Relaxed structures from a DFT study of one Ar atom in hydrogenated amorphous silicon carbonitride (SiCN:H) with 39% H (modelled as Si36N22C28H54)

They can include metastable forms, forms that only their symmetry keeps from distorting, and reference structures, such as a clean host or a free molecule. Many lattices were held, and may come from another functional. Learned potentials proposed many of the starting structures, and made any amorphous part.

A cell of the film (28 C, 54 H, 22 N and 36 Si atoms), relaxed in r2SCAN+rVV10:
140
Lattice="11.5693 0.2679 -0.4327 0.2692 11.4984 0.0281 -0.4302 0.0328 11.6362" pbc="T T T"
C 7.864 11.102 0.1
Si 8.807 1.018 0.298
H 8.261 3.432 0.264
C 5.365 6.925 0.318
N 4.95 3.019 0.379
H 0.388 3.491 0.551
H 0.47 5.394 0.571
H 11.409 8.489 0.708
H 3.554 9.772 0.691
C 0.175 2.447 0.763
Si 3.404 3.708 0.933
C 8.005 2.628 0.973
H 11.01 2.738 1.133
Si 3.665 6.818 1.068
H 6.135 6.85 1.093
C 0.723 8.871 1.114
H 4.775 10.852 1.063
C 5.042 0.287 1.224
Si 1.756 1.539 1.176
Si 0.341 10.701 1.181
C 10.159 0.323 1.54
Si 6.265 3.112 1.543
Si 6.969 11.056 1.802
N 1.776 11.449 1.83
H 10.701 1.218 1.878
H 8.573 2.88 1.887
H 6.421 4.543 1.923
C 3.35 5.225 1.952
C 2.893 2.434 2.259
H 4.053 8.943 2.297
H 11.552 6.889 2.407
C 3.457 8.041 2.483
Si 4.301 1.274 2.592
H 4.266 5.073 2.55
Si 1.644 8.458 2.698
N 6.267 9.806 2.837
N 7.779 0.392 2.951
N 5.709 2.241 2.964
H 6.859 9.017 3.103
Si 9.673 11.285 3.213
H 9.618 9.797 3.28
Si 2.104 5.49 3.419
C 0.899 6.904 3.368
Si 2.106 11.341 3.51
H 5.619 6.761 3.658
N 1.449 9.785 3.809
Si 2.074 2.665 3.896
N 1.126 4.116 3.897
C 3.909 11.595 3.926
Si 6.862 1.453 3.984
Si 4.285 7.327 4.032
N 1.027 1.269 4.126
Si 5.331 10.389 4.235
H 7.311 3.631 4.258
H 0.624 7.034 4.425
N 7.711 2.777 4.647
N 3.324 5.921 4.641
H 10.75 5.721 4.671
H 1.159 9.503 4.732
N 10.53 11.727 4.78
Si 11.363 1.584 4.889
N 10.486 3.086 4.903
H 5.434 4.419 4.971
C 5.9 0.389 5.155
Si -0.033 4.216 5.234
H 9.537 8.643 5.245
C 4.735 8.808 5.163
C 3.214 2.779 5.432
Si 4.151 1.071 5.457
Si 4.05 4.54 5.494
H 8.57 5.595 5.554
Si 8.946 3.132 5.782
H 3.856 9.105 5.755
H 5.499 8.469 5.88
H 8.338 9.76 5.92
H 6.502 0.228 6.057
C 9.33 9.321 6.08
H 1.527 10.14 6.223
Si 10.652 10.632 6.221
H 0.791 8.518 6.31
C 8.659 4.877 6.376
N 0.923 4.209 6.68
N 0.726 1.446 6.79
H 1.476 5.058 6.814
C 0.789 9.524 6.756
N 3.803 0.292 6.946
Si 1.893 2.778 6.865
H 7.72 4.903 6.944
H 9.461 5.219 7.04
H 9.294 8.721 6.996
H 4.498 10.864 7.005
N 8.515 2.092 7.162
N 4.054 4.945 7.173
H 7.547 2.42 7.294
H 4.164 5.918 7.439
C 10.625 11.503 7.91
H 5.486 2.904 7.958
H 7.178 11.001 7.954
Si 0.324 0.841 8.345
H 2.883 8.649 8.305
Si 8.802 0.924 8.411
Si 4.308 3.731 8.377
Si 1.663 9.507 8.405
Si 3.288 0.783 8.495
C 2.805 2.618 8.478
H 0.741 6.081 8.71
N 7.748 11.331 8.729
H 11.252 5.013 8.766
C 2.045 11.267 8.89
H 10.859 6.695 9.211
H 9.269 8.619 9.177
H 5.57 1.12 9.319
Si 10.902 10.356 9.435
N 0.178 2.17 9.522
C 0.102 5.706 9.515
H 4.643 4.398 9.65
N 0.615 8.889 9.674
C 4.663 0.708 9.77
H 6.652 9.278 9.856
Si 1.775 2.697 10.048
C 9.4 9.368 9.974
H 5.161 11.148 9.996
H 8.507 2.661 10.075
Si 7.769 10.235 10.112
C 8.987 1.674 10.168
Si 10.789 1.837 10.435
H 3.573 9.465 10.638
Si 1.902 11.269 10.72
H 9.663 8.804 10.874
N 1.994 4.076 11.112
Si 1.045 5.535 11.1
C 0.039 11.293 11.084
H 5.092 6.148 11.233
Si 1.364 8.523 11.235
C 2.304 1.382 11.253
C 2.752 9.731 11.313
H 6.608 11.684 11.26
Si 4.141 1.402 11.431
N 2.001 6.934 11.44
H 5.075 7.91 11.432

A cell of the film (28 C, 54 H, 22 N and 36 Si atoms), relaxed in r2SCAN+rVV10:
140
Lattice="11.2505 -0.0813 -0.3651 -0.0861 11.3931 0.3412 -0.3669 0.3356 11.7494" pbc="T T T"
Si 7.02 0.373 -0.087
H 9.203 2.795 0.046
C 9.48 3.858 0.061
Si 10.948 8.021 0.121
H 3.54 0.8 0.216
H 6.002 1.392 0.288
H 0.142 5.867 0.293
Si 3.991 6.303 0.338
Si 2.508 8.663 0.35
Si 5.41 8.979 0.369
H 9.241 9.581 0.446
N 9.452 8.621 0.689
Si 8.135 7.491 0.928
N 0.975 9.253 0.862
N 2.602 7.084 1.03
H 9.574 4.168 1.102
N -0.033 6.463 1.102
N 3.9 9.406 1.162
H 6.018 5.162 1.274
C 6.594 8.33 1.643
C 5.159 5.686 1.711
H 8.826 11.148 1.708
C 7.746 11.288 1.841
H 9.64 6.195 2.042
Si 1.334 6.681 2.139
H 7.733 0.759 2.171
H 4.581 4.936 2.269
N 8.71 6.55 2.282
Si 0.91 9.537 2.553
Si 5.725 7.082 2.849
H 9.31 9.332 2.793
Si 7.087 9.782 2.762
H -0.082 10.605 2.782
Si 3.928 9.302 2.937
H 10.995 4.57 3.003
N 0.529 7.947 3.113
H 2.001 1.104 3.262
N 2.123 5.668 3.262
H 4.161 2.967 3.372
N 2.388 9.916 3.386
H 5.267 11.345 3.381
H 9.673 1.031 3.549
H 9.379 4.18 3.574
N 4.202 7.658 3.59
C 8.622 9.205 3.649
C 5.421 10.271 3.565
H 1.767 4.798 3.652
C 10.441 4.175 3.856
Si 8.575 7.339 3.854
H 10.734 3.132 3.994
N 6.893 6.969 4.156
C 1.857 0.896 4.327
H 5.296 2.031 4.375
C 4.436 2.714 4.405
Si 3.055 6.6 4.429
C 9.342 0.624 4.51
H 8.283 0.884 4.644
H 0.855 1.26 4.582
H 6.066 4.885 4.58
H 5.452 10.14 4.656
Si 0.312 7.976 4.825
Si 9.519 10.164 4.945
Si 1.792 10.489 4.928
H 6.508 6.936 5.095
C 10.015 6.963 5.114
H 9.899 1.137 5.305
Si 2.988 1.969 5.289
Si 4.974 4.256 5.334
C 0.082 9.809 5.323
Si 10.518 5.182 5.426
N 1.902 7.482 5.394
N 1.912 3.28 5.532
N 3.649 5.404 5.559
H 0.99 2.936 5.792
H 8.278 4.524 6.119
Si 2.317 4.631 6.483
C 9.275 4.464 6.579
H 7.904 9.262 6.563
C 8.985 9.478 6.611
C 2.428 9.996 6.611
N 0.753 5.27 6.713
H 5.024 10.711 6.723
H 6.41 2.946 6.768
H 9.495 3.401 6.766
Si 9.889 7.83 6.842
N 3.544 1.359 6.854
C 5.586 3.645 7.002
Si 2.115 8.096 6.989
H 6.778 6.03 7.07
Si 0.624 9.999 7.143
Si 3.724 11.005 7.402
H 0.677 5.962 7.464
H 8.914 0.568 7.568
H 4.257 7.469 7.638
Si 4.218 2.684 7.843
C 0.424 8.234 7.804
H 6.39 8.37 7.955
C 3.025 4.146 8.135
Si 6.352 4.993 8.068
Si 9.304 10.558 8.096
Si 9.246 5.278 8.248
N 9.021 7.022 8.152
C 3.315 7.433 8.206
H 6.4 11.166 8.443
H 2.142 3.8 8.699
C -0.073 10.683 8.74
N 6.043 8.579 8.891
H 6.038 1.764 9.024
H 10.536 4.99 8.951
N 3.809 10.457 9.048
H 7.992 3.423 9.102
C 7.818 4.51 9.122
Si 3.595 5.696 9.069
N 5.332 5.817 9.2
H 0.251 11.64 9.164
C 4.982 1.858 9.305
Si 0.447 8.97 9.522
C 8.425 9.786 9.545
Si 6.612 10.133 9.487
Si 3.501 8.756 9.557
Si 8.857 7.931 9.671
Si 5.927 7.25 10.019
H 4.953 2.558 10.151
N 10.526 8.139 10.182
Si 4.236 11.62 10.28
H 2.467 1.697 10.44
N 1.969 8.947 10.369
H 8.94 10.268 10.383
H 7.638 1.372 10.755
C 2.984 5.406 10.826
Si 7.737 5.077 10.9
H 1.886 5.393 10.873
C 7.633 6.992 10.893
C 2.864 0.815 10.965
H 3.318 4.377 11.026
C 4.515 7.947 10.993
C 5.718 10.72 11.071
H 10.088 4.276 11.322
H 1.954 11.504 11.417
H 6.491 4.569 11.536

A cell of the film with one added Ar (1 Ar, 28 C, 54 H, 22 N and 36 Si atoms), relaxed in r2SCAN+rVV10:
141
Lattice="11.2505 -0.0813 -0.3651 -0.0861 11.3931 0.3412 -0.3669 0.3356 11.7494" pbc="T T T"
Si 7.023 0.373 -0.087
H 9.196 2.798 0.041
C 9.463 3.863 0.056
Si 10.949 8.019 0.123
H 3.551 0.791 0.222
H 6.006 1.393 0.289
H 0.145 5.863 0.296
Si 3.992 6.303 0.336
Si 2.508 8.662 0.351
Si 5.411 8.979 0.369
H 9.241 9.579 0.444
N 9.452 8.619 0.689
Si 8.134 7.49 0.928
N 0.975 9.252 0.863
N 2.602 7.083 1.029
H 9.566 4.173 1.097
N -0.031 6.46 1.104
N 3.9 9.405 1.163
Ar 1.485 2.924 1.285
H 6.016 5.159 1.277
C 6.594 8.329 1.644
C 5.158 5.685 1.712
H 8.829 11.146 1.708
C 7.749 11.287 1.842
H 9.641 6.194 2.041
Si 1.336 6.68 2.14
H 7.737 0.758 2.171
H 4.576 4.936 2.27
N 8.71 6.548 2.281
Si 0.911 9.537 2.555
Si 5.725 7.081 2.849
H 9.31 9.33 2.794
Si 7.088 9.781 2.762
H -0.08 10.607 2.783
Si 3.929 9.303 2.938
H 10.994 4.576 3.002
N 0.529 7.947 3.114
H 2.011 1.088 3.27
N 2.125 5.672 3.266
H 4.155 2.965 3.371
N 2.389 9.915 3.388
H 5.269 11.347 3.379
H 9.677 1.029 3.548
H 9.38 4.177 3.574
N 4.203 7.659 3.592
C 8.623 9.203 3.65
C 5.422 10.272 3.564
H 1.77 4.8 3.655
C 10.442 4.175 3.854
Si 8.576 7.337 3.853
H 10.74 3.133 3.987
N 6.894 6.967 4.155
C 1.859 0.889 4.334
H 5.295 2.03 4.37
C 4.434 2.712 4.403
Si 3.057 6.602 4.432
C 9.344 0.623 4.509
H 8.287 0.885 4.643
H 0.856 1.257 4.58
H 6.065 4.883 4.576
H 5.452 10.143 4.656
Si 0.312 7.974 4.827
Si 9.52 10.163 4.945
Si 1.793 10.484 4.932
H 6.51 6.932 5.094
C 10.015 6.961 5.115
H 9.903 1.136 5.304
Si 2.988 1.968 5.291
Si 4.974 4.255 5.332
C 0.082 9.807 5.325
Si 10.519 5.18 5.426
N 1.903 7.483 5.396
N 1.912 3.279 5.53
N 3.65 5.404 5.56
H 0.99 2.936 5.789
H 8.279 4.52 6.12
Si 2.318 4.63 6.482
C 9.276 4.462 6.581
H 7.904 9.261 6.563
C 8.985 9.477 6.611
C 2.429 9.994 6.615
N 0.754 5.269 6.712
H 5.023 10.71 6.724
H 6.411 2.946 6.767
H 9.498 3.399 6.768
Si 9.889 7.828 6.842
N 3.545 1.359 6.856
C 5.587 3.645 6.999
Si 2.114 8.096 6.992
H 6.78 6.029 7.063
Si 0.623 9.997 7.145
Si 3.724 11.005 7.404
H 0.677 5.961 7.462
H 8.914 0.568 7.567
H 4.257 7.473 7.637
Si 4.22 2.685 7.844
C 0.423 8.232 7.806
H 6.389 8.374 7.953
C 3.027 4.146 8.134
Si 6.352 4.995 8.062
Si 9.305 10.558 8.096
Si 9.245 5.277 8.25
N 9.02 7.021 8.153
C 3.316 7.434 8.206
H 6.402 11.169 8.445
H 2.144 3.801 8.7
C -0.074 10.682 8.742
N 6.042 8.582 8.89
H 6.041 1.766 9.024
H 10.534 4.987 8.955
H 7.987 3.423 9.101
C 7.815 4.51 9.12
Si 3.597 5.698 9.065
N 3.809 10.458 9.05
N 5.333 5.821 9.194
H 0.251 11.639 9.165
C 4.984 1.859 9.306
Si 0.446 8.969 9.523
C 8.425 9.785 9.546
Si 6.613 10.135 9.487
Si 3.501 8.757 9.558
Si 8.857 7.93 9.671
Si 5.926 7.253 10.016
H 4.956 2.558 10.152
N 10.526 8.137 10.183
Si 4.239 11.62 10.281
N 1.969 8.947 10.37
H 8.941 10.268 10.383
H 2.478 1.703 10.453
H 7.641 1.371 10.755
C 2.986 5.409 10.82
Si 7.722 5.079 10.897
H 1.889 5.398 10.866
C 7.63 6.993 10.893
C 2.871 0.815 10.97
H 3.316 4.378 11.021
C 4.515 7.948 10.993
C 5.72 10.72 11.072
H 10.064 4.292 11.308
H 1.957 11.507 11.419
H 6.47 4.575 11.524

A cell of the film with one added Ar (1 Ar, 28 C, 54 H, 22 N and 36 Si atoms), relaxed in r2SCAN+rVV10:
141
Lattice="11.2505 -0.0813 -0.3651 -0.0861 11.3931 0.3412 -0.3669 0.3356 11.7494" pbc="T T T"
Si 7.013 0.375 -0.085
H 9.107 2.819 0.142
C 9.415 3.871 0.116
Si 10.951 8.017 0.118
H 3.551 0.79 0.215
H 5.985 1.383 0.294
H 0.14 5.86 0.29
Si 3.998 6.3 0.335
Si 2.511 8.656 0.347
Si 5.412 8.978 0.366
H 9.247 9.581 0.442
N 9.456 8.621 0.687
Si 8.136 7.495 0.927
N 0.98 9.246 0.86
N 2.605 7.077 1.025
H 9.492 4.224 1.144
N -0.031 6.458 1.099
N 3.901 9.402 1.16
H 6.021 5.159 1.279
C 6.595 8.331 1.642
C 5.163 5.686 1.712
H 8.821 11.154 1.709
C 7.741 11.292 1.842
H 9.644 6.203 2.042
Si 1.337 6.676 2.135
H 7.726 0.762 2.173
H 4.58 4.939 2.27
N 8.712 6.554 2.281
Si 0.913 9.532 2.55
Si 5.727 7.083 2.848
H 9.309 9.334 2.792
Si 7.087 9.784 2.762
H -0.082 10.597 2.782
Si 3.929 9.301 2.935
H 10.992 4.571 3.005
N 0.531 7.941 3.11
H 1.997 1.105 3.261
N 2.126 5.665 3.259
H 4.161 2.967 3.369
N 2.389 9.915 3.383
H 5.266 11.345 3.381
H 9.68 1.028 3.543
H 9.378 4.179 3.579
N 4.202 7.656 3.588
C 8.622 9.207 3.648
C 5.42 10.27 3.565
H 1.77 4.794 3.651
C 10.441 4.174 3.859
Si 8.576 7.341 3.853
H 10.734 3.131 3.994
N 6.894 6.97 4.155
C 1.857 0.894 4.326
H 5.297 2.03 4.37
C 4.437 2.713 4.401
Si 3.056 6.598 4.426
C 9.347 0.625 4.505
H 8.289 0.887 4.636
H 0.856 1.258 4.585
H 6.067 4.884 4.574
H 5.45 10.139 4.656
Si 0.314 7.973 4.823
Si 9.521 10.165 4.943
Si 1.793 10.487 4.925
H 6.51 6.934 5.094
C 10.016 6.962 5.114
H 9.904 1.139 5.3
Si 2.989 1.969 5.286
Si 4.977 4.255 5.33
C 0.083 9.806 5.319
Si 10.52 5.181 5.429
N 1.904 7.48 5.392
N 1.913 3.28 5.53
N 3.652 5.403 5.557
H 0.992 2.936 5.79
H 8.285 4.514 6.13
Si 2.32 4.63 6.481
C 9.283 4.461 6.588
H 7.907 9.266 6.564
C 8.989 9.48 6.611
C 2.43 9.994 6.607
N 0.757 5.27 6.713
H 5.026 10.709 6.719
H 6.414 2.945 6.763
H 9.51 3.399 6.775
Si 9.89 7.829 6.841
N 3.547 1.359 6.851
C 5.591 3.644 6.997
Si 2.116 8.094 6.987
H 6.791 6.024 7.063
Si 0.625 9.995 7.138
Si 3.726 11.004 7.398
H 0.681 5.961 7.464
H 8.919 0.572 7.569
H 4.258 7.469 7.633
Si 4.223 2.683 7.839
C 0.426 8.231 7.802
H 6.383 8.376 7.947
C 3.03 4.145 8.132
Si 6.358 4.993 8.063
Si 9.31 10.562 8.096
N 9.023 7.022 8.152
C 3.317 7.433 8.203
Si 9.251 5.278 8.256
H 6.404 11.169 8.441
H 2.148 3.799 8.698
C -0.068 10.684 8.733
H 0.352 0.248 8.804
N 6.042 8.584 8.885
H 6.045 1.763 9.014
H 10.539 4.994 8.966
N 3.811 10.457 9.045
H 7.995 3.424 9.111
C 7.82 4.511 9.127
Si 3.601 5.696 9.064
N 5.337 5.823 9.188
C 4.99 1.856 9.299
Si 0.45 8.97 9.519
C 8.428 9.787 9.541
Si 6.616 10.135 9.483
Si 3.504 8.756 9.554
Si 8.859 7.934 9.668
Si 5.928 7.255 10.012
H 4.964 2.556 10.145
N 10.529 8.14 10.179
Si 4.245 11.619 10.275
H 2.477 1.691 10.44
N 1.972 8.946 10.366
H 8.938 10.267 10.382
H 7.617 1.388 10.756
C 2.997 5.401 10.822
Si 7.713 5.087 10.901
H 1.899 5.379 10.872
C 7.631 7 10.89
C 2.877 0.809 10.962
Ar 10.628 1.142 11.027
H 3.339 4.374 11.02
C 4.517 7.947 10.99
C 5.723 10.718 11.068
H 10.036 4.245 11.399
H 1.974 11.49 11.409
H 6.449 4.594 11.51

A cell of the film with one added Ar (1 Ar, 28 C, 54 H, 22 N and 36 Si atoms), relaxed in r2SCAN+rVV10:
141
Lattice="11.2505 -0.0813 -0.3651 -0.0861 11.3931 0.3412 -0.3669 0.3356 11.7494" pbc="T T T"
Si 7.031 0.371 -0.089
H 9.159 2.81 0.051
C 9.428 3.874 0.079
Si 10.948 8.019 0.122
H 3.551 0.788 0.216
H 6.017 1.395 0.281
H 0.143 5.866 0.289
Si 3.993 6.303 0.338
Si 2.507 8.663 0.351
Si 5.411 8.979 0.369
H 9.241 9.579 0.438
N 9.451 8.62 0.69
Ar 0.592 1.69 0.935
Si 8.133 7.493 0.928
N 0.974 9.252 0.865
N 2.601 7.083 1.029
H 9.501 4.177 1.125
N -0.033 6.459 1.101
N 3.899 9.406 1.163
H 6.017 5.16 1.279
C 6.593 8.331 1.645
C 5.159 5.687 1.713
H 8.831 11.146 1.713
C 7.75 11.287 1.843
H 9.639 6.196 2.041
Si 1.335 6.675 2.138
H 7.736 0.76 2.171
H 4.576 4.939 2.271
N 8.709 6.551 2.281
Si 0.907 9.528 2.558
H 9.309 9.331 2.793
Si 7.087 9.782 2.764
H -0.095 10.579 2.799
Si 5.724 7.083 2.85
Si 3.927 9.301 2.937
H 10.981 4.585 3.001
N 0.529 7.937 3.115
H 2.035 1.091 3.265
N 2.126 5.663 3.26
H 4.157 2.963 3.372
N 2.386 9.911 3.387
H 5.266 11.346 3.379
H 9.688 1.025 3.542
H 9.378 4.163 3.585
N 4.201 7.657 3.591
C 5.42 10.272 3.565
H 1.77 4.792 3.651
C 8.622 9.204 3.65
C 10.443 4.175 3.856
Si 8.575 7.338 3.854
H 10.756 3.136 3.984
N 6.893 6.969 4.157
C 1.867 0.891 4.327
H 5.297 2.03 4.373
C 4.436 2.712 4.404
Si 3.054 6.597 4.429
C 9.351 0.624 4.504
H 8.294 0.891 4.633
H 0.863 1.263 4.559
H 6.063 4.885 4.574
H 5.45 10.143 4.656
Si 0.312 7.971 4.827
Si 9.521 10.163 4.944
Si 1.793 10.485 4.93
H 6.51 6.928 5.096
C 10.014 6.961 5.116
H 9.91 1.137 5.298
Si 2.99 1.966 5.293
Si 4.974 4.255 5.331
C 0.083 9.806 5.324
Si 10.519 5.179 5.429
N 1.902 7.478 5.396
N 1.912 3.275 5.536
N 3.648 5.402 5.56
H 0.992 2.929 5.798
H 8.28 4.52 6.125
Si 2.318 4.628 6.484
C 9.277 4.462 6.585
H 7.904 9.264 6.562
C 8.986 9.479 6.611
C 2.43 9.993 6.613
N 0.754 5.267 6.715
H 5.025 10.708 6.721
H 6.413 2.95 6.766
H 9.498 3.399 6.773
Si 9.888 7.829 6.843
N 3.548 1.358 6.857
C 5.588 3.647 6.998
Si 2.113 8.094 6.991
H 6.779 6.033 7.063
Si 0.625 9.997 7.144
Si 3.727 11.002 7.402
H 0.677 5.958 7.467
H 8.916 0.57 7.565
H 4.255 7.47 7.64
Si 4.224 2.684 7.843
C 0.423 8.232 7.806
H 6.387 8.374 7.948
C 3.028 4.144 8.137
Si 6.351 4.998 8.062
Si 9.306 10.56 8.094
N 9.02 7.023 8.153
C 3.312 7.433 8.208
Si 9.245 5.279 8.254
H 6.403 11.169 8.443
H 2.146 3.796 8.701
C -0.072 10.683 8.74
N 6.044 8.584 8.886
H 6.051 1.765 9.015
H 10.532 4.989 8.962
N 3.812 10.456 9.049
H 7.984 3.427 9.106
C 7.812 4.515 9.122
Si 3.596 5.696 9.069
N 5.331 5.824 9.192
H 0.253 11.64 9.164
C 4.995 1.857 9.3
Si 0.445 8.97 9.523
C 8.427 9.788 9.544
Si 6.616 10.135 9.484
Si 3.498 8.758 9.558
Si 8.856 7.933 9.671
Si 5.924 7.257 10.014
H 4.969 2.556 10.148
N 10.525 8.139 10.183
Si 4.249 11.619 10.276
H 2.487 1.7 10.442
N 1.967 8.95 10.371
H 8.942 10.271 10.381
H 7.655 1.362 10.754
C 2.99 5.402 10.828
Si 7.707 5.088 10.896
H 1.893 5.376 10.878
C 7.626 7.001 10.891
C 2.881 0.813 10.96
H 3.335 4.375 11.028
C 4.513 7.949 10.992
C 5.726 10.718 11.071
H 10.044 4.303 11.36
H 1.969 11.502 11.402
H 6.448 4.588 11.51

A cell of the film with one added Ar (1 Ar, 28 C, 54 H, 22 N and 36 Si atoms), relaxed in r2SCAN+rVV10:
141
Lattice="11.2505 -0.0813 -0.3651 -0.0861 11.3931 0.3412 -0.3669 0.3356 11.7494" pbc="T T T"
H 10.375 3.979 -0.177
Si 7.029 0.373 -0.095
Si 10.951 8.023 0.113
H 3.549 0.728 0.246
H 9.092 2.814 0.158
C 9.351 3.881 0.186
H 6.016 1.399 0.275
H 0.15 5.874 0.276
Si 3.997 6.303 0.33
Si 2.51 8.661 0.341
Si 5.414 8.979 0.362
H 9.246 9.584 0.437
N 9.455 8.624 0.682
Si 8.136 7.496 0.922
N 0.978 9.253 0.854
N 2.604 7.082 1.019
N -0.03 6.462 1.091
H 9.311 4.209 1.226
N 3.902 9.404 1.154
H 6.017 5.157 1.276
C 6.596 8.333 1.638
C 5.161 5.687 1.708
H 8.831 11.15 1.706
C 7.751 11.29 1.837
H 9.645 6.204 2.036
Si 1.336 6.678 2.129
H 7.736 0.762 2.165
H 4.576 4.943 2.267
N 8.714 6.556 2.276
Si 0.912 9.535 2.546
Si 5.728 7.084 2.843
H 9.311 9.331 2.788
Si 7.089 9.784 2.757
H -0.081 10.602 2.775
Si 3.929 9.301 2.929
H 10.979 4.568 3.005
N 0.53 7.943 3.104
H 1.999 1.104 3.257
N 2.125 5.665 3.252
H 4.164 2.966 3.366
N 2.39 9.914 3.378
H 5.267 11.346 3.373
H 9.68 1.029 3.543
H 9.372 4.17 3.596
H 1.766 4.796 3.644
N 4.203 7.657 3.583
C 8.624 9.205 3.645
C 5.421 10.272 3.558
Si 8.577 7.339 3.849
C 10.438 4.169 3.865
H 10.736 3.127 3.997
N 6.895 6.969 4.15
C 1.858 0.893 4.322
H 5.299 2.027 4.368
C 4.439 2.711 4.398
Si 3.058 6.597 4.419
C 9.349 0.623 4.505
H 8.291 0.884 4.638
H 0.857 1.257 4.581
H 6.072 4.881 4.57
H 5.451 10.143 4.649
Si 0.314 7.97 4.817
Si 9.523 10.162 4.939
Si 1.796 10.485 4.92
H 6.511 6.929 5.089
C 10.016 6.958 5.11
H 9.907 1.135 5.3
Si 2.99 1.968 5.283
Si 4.981 4.254 5.327
C 0.085 9.803 5.313
Si 10.524 5.179 5.432
N 1.905 7.477 5.385
N 1.915 3.279 5.527
N 3.655 5.402 5.55
H 0.993 2.936 5.789
H 8.297 4.488 6.151
Si 2.324 4.63 6.476
C 9.299 4.454 6.603
H 7.908 9.262 6.557
C 8.99 9.477 6.606
C 2.433 9.991 6.603
N 0.763 5.271 6.711
H 5.027 10.709 6.718
N 3.547 1.358 6.848
H 6.417 2.944 6.759
H 9.543 3.398 6.798
Si 9.89 7.826 6.837
C 5.595 3.644 6.995
Si 2.119 8.091 6.98
H 6.804 6.017 7.059
Si 0.627 9.987 7.131
Si 3.726 11.004 7.396
H 0.688 5.966 7.46
H 8.926 0.572 7.558
H 4.262 7.472 7.63
Si 4.226 2.683 7.836
C 0.428 8.222 7.796
H 6.386 8.382 7.941
C 3.034 4.145 8.128
Si 6.365 4.992 8.06
N 9.021 7.024 8.15
Si 9.313 10.56 8.088
C 3.32 7.433 8.198
Si 9.257 5.282 8.267
H 6.406 11.175 8.438
H 2.151 3.799 8.693
C -0.065 10.674 8.722
N 6.046 8.589 8.88
H 6.046 1.76 9.01
H 10.542 5.016 8.987
N 3.809 10.46 9.044
H 7.998 3.423 9.115
C 7.825 4.51 9.132
Si 3.605 5.697 9.058
H 0.28 11.625 9.133
N 5.34 5.828 9.178
C 4.992 1.857 9.296
Si 3.503 8.758 9.549
Si 0.45 8.964 9.511
C 8.431 9.792 9.539
Si 6.619 10.14 9.479
Si 8.858 7.936 9.666
Si 5.929 7.26 10.005
Ar 10.739 2.009 10.078
H 4.968 2.558 10.14
N 10.528 8.141 10.174
Si 4.244 11.621 10.275
N 1.971 8.946 10.361
H 8.946 10.275 10.376
H 2.521 1.737 10.495
H 7.652 1.364 10.746
C 3 5.401 10.818
Si 7.694 5.087 10.904
H 1.902 5.372 10.866
C 7.628 7.002 10.887
C 2.881 0.815 10.973
H 3.347 4.376 11.017
C 4.518 7.949 10.984
C 5.725 10.72 11.065
H 1.948 11.522 11.37
H 6.409 4.605 11.479
